Relaxed crystal structures

Pd3Te2 (Ibam), no spin, relaxed in r2SCAN:
{"group": "Ibam", "cell": {"a": 6.564, "b": 10.977, "c": 5.554}, "sites": [["Pd", "4a", 0, 0, 0.25], ["Pd", "8j", 0.1493, 0.3904, 0], ["Te", "8j", 0.2509, 0.146, 0]]}

NiPd2Te2 (C2), relaxed in r2SCAN:
{"group": "C2", "cell": {"a": 6.397, "b": 6.563, "c": 4.811, "beta": 91.5}, "sites": [["Ni", "2b", 0, 0.755, 0.5], ["Pd", "4c", 0.3726, 0.8993, 0.7477], ["Te", "4c", 0.2301, 0.0099, 0.2481]]}

CuPd2Te2 (C2), relaxed in r2SCAN:
{"group": "C2", "cell": {"a": 6.528, "b": 6.734, "c": 4.787, "beta": 92.53}, "sites": [["Cu", "2b", 0, 0.755, 0.5], ["Pd", "4c", 0.3747, 0.8923, 0.7409], ["Te", "4c", 0.2355, 0.0096, 0.2326]]}

NiPd2Te2 (P321), relaxed in r2SCAN:
{"group": "P321", "cell": {"a": 6.66, "c": 7.928}, "sites": [["Ni", "3f", 0.2459, 0, 0.5], ["Pd", "6g", 0.9135, 0.3348, 0.8227], ["Te", "2c", 0, 0, 0.2588], ["Te", "2d", "1/3", "2/3", 0.4492], ["Te", "2d", "1/3", "2/3", 0.9098]]}

NiPd2Te2 (P21/m), relaxed in r2SCAN:
{"group": "P2_1/m", "cell": {"a": 8.053, "b": 3.803, "c": 6.145, "beta": 90.43}, "sites": [["Ni", "2e", 0.1085, 0.25, -0.0257], ["Pd", "2e", 0.4172, 0.25, 0.1556], ["Pd", "2e", 0.9091, 0.25, 0.3506], ["Te", "2e", 0.8328, 0.25, 0.7669], ["Te", "2e", 0.3531, 0.25, 0.7166]]}
